Relaxed crystal structures

LiMoO2 (C2/m), relaxed in r2SCAN+U:
{"group": "C2/m", "cell": {"a": 5.375, "b": 3.006, "c": 5.342, "beta": 110.2}, "sites": [["Li", "2c", 0, 0, 0.5], ["Mo", "2b", 0, 0.5, 0], ["O", "4i", 0.2561, 0, 0.2429]]}

BaMoO2F (P4/mmm), relaxed in r2SCAN+U:
{"group": "P4/mmm", "cell": {"a": 4.187, "c": 4.176}, "sites": [["Ba", "1d", 0.5, 0.5, 0.5], ["Mo", "1a", 0, 0, 0], ["O", "2f", 0, 0.5, 0], ["F", "1b", 0, 0, 0.5]]}

NaLiMo2O4 (C2/m), relaxed in r2SCAN+U:
{"group": "C2/m", "cell": {"a": 10.595, "b": 3.087, "c": 5.459, "beta": 99.87}, "sites": [["Li", "2a", 0, 0, 0], ["Na", "2d", 0, 0.5, 0.5], ["Mo", "4i", 0.2483, 0, 0.7526], ["O", "4i", 0.1401, 0, 0.377], ["O", "4i", 0.3657, 0, 0.1101]]}

NaLiMo2O4 (C2/m), relaxed in HSE06:
{"group": "C2/m", "cell": {"a": 11.132, "b": 2.788, "c": 5.074, "beta": 97.5}, "sites": [["Li", "2a", 0, 0, 0], ["Na", "2d", 0, 0.5, 0.5], ["Mo", "4i", 0.2463, 0, 0.786], ["O", "4i", 0.1483, 0, 0.3916], ["O", "4i", 0.3814, 0, 0.1046]]}

MoO(OH) (P21/m), relaxed in r2SCAN+U:
{"group": "P2_1/m", "cell": {"a": 4.905, "b": 3.311, "c": 5.589, "beta": 111.49}, "sites": [["Mo", "2e", -0.0033, 0.25, 0.7575], ["O", "2e", 0.2225, 0.25, 0.1598], ["O", "2e", 0.7743, 0.25, 0.3399], ["H", "2e", 0.5483, 0.25, 0.2655]]}

NaMo2O4 (P-1), relaxed in r2SCAN+U:
{"group": "P-1", "cell": {"a": 6.231, "b": 6.306, "c": 6.578, "alpha": 62.31, "beta": 62.08, "gamma": 61.02}, "sites": [["Na", "2i", 0.2441, 0.2476, 0.0002], ["Mo", "2i", 0.2489, 0.7491, 0.4984], ["Mo", "2i", 0.2537, 0.2559, 0.4946], ["O", "2i", 0.0117, 0.0247, 0.6819], ["O", "2i", 0.0245, 0.524, 0.6988], ["O", "2i", 0.4683, 0.9739, 0.308], ["O", "2i", 0.4984, 0.5207, 0.6907]]}

LiMo2O3(OH) (Cm), relaxed in r2SCAN+U:
{"group": "Cm", "cell": {"a": 9.806, "b": 3.002, "c": 5.71, "beta": 87.89}, "sites": [["Li", "2a", 0, 0, 0], ["Mo", "2a", 0.2558, 0, 0.7631], ["Mo", "2a", 0.7469, 0, 0.2651], ["O", "2a", 0.1283, 0, 0.4545], ["O", "2a", 0.8654, 0, 0.5727], ["O", "2a", 0.3619, 0, 0.0813], ["O", "2a", 0.6383, 0, 0.9493], ["H", "2a", 0.0261, 0, 0.4928]]}

WMoO2(OH)2 (P-1), relaxed in r2SCAN+U:
{"group": "P-1", "cell": {"a": 4.913, "b": 6.521, "c": 6.524, "alpha": 61.71, "beta": 89.94, "gamma": 69.6}, "sites": [["W", "2i", 0.0028, 0.2559, 0.2475], ["Mo", "2i", 0.0025, 0.2573, 0.7467], ["O", "2i", 0.2201, 0.3446, 0.9549], ["O", "2i", 0.2233, 0.344, 0.4563], ["O", "2i", 0.2231, 0.8441, 0.4548], ["O", "2i", 0.2247, 0.8439, 0.9551], ["H", "2i", 0.4538, 0.7652, 0.4926], ["H", "2i", 0.4544, 0.7646, 0.9922]]}

KNaMo2O4 (C2/m), relaxed in r2SCAN+U:
{"group": "C2/m", "cell": {"a": 11.531, "b": 3.272, "c": 5.518, "beta": 98.1}, "sites": [["Na", "2a", 0, 0, 0], ["K", "2d", 0, 0.5, 0.5], ["Mo", "4i", 0.2474, 0, 0.753], ["O", "4i", 0.1576, 0, 0.3736], ["O", "4i", 0.3508, 0, 0.1063]]}

KNaMo2O4 (R-3m), relaxed in r2SCAN+U:
{"group": "R-3m", "cell": {"a": 3.218, "c": 34.08}, "sites": [["Na", "3a", 0, 0, 0], ["K", "3b", 0, 0, 0.5], ["Mo", "6c", 0, 0, 0.2551], ["O", "6c", 0, 0, 0.1106], ["O", "6c", 0, 0, 0.3787]]}

KNaMo2O4 (P63/mmc), relaxed in r2SCAN+U:
{"group": "P6_3/mmc", "cell": {"a": 3.219, "c": 22.725}, "sites": [["Na", "2a", 0, 0, 0], ["K", "2c", "1/3", "2/3", 0.25], ["Mo", "4f", "1/3", "2/3", 0.6173], ["O", "4f", "1/3", "2/3", 0.0681], ["O", "4e", 0, 0, 0.1658]]}
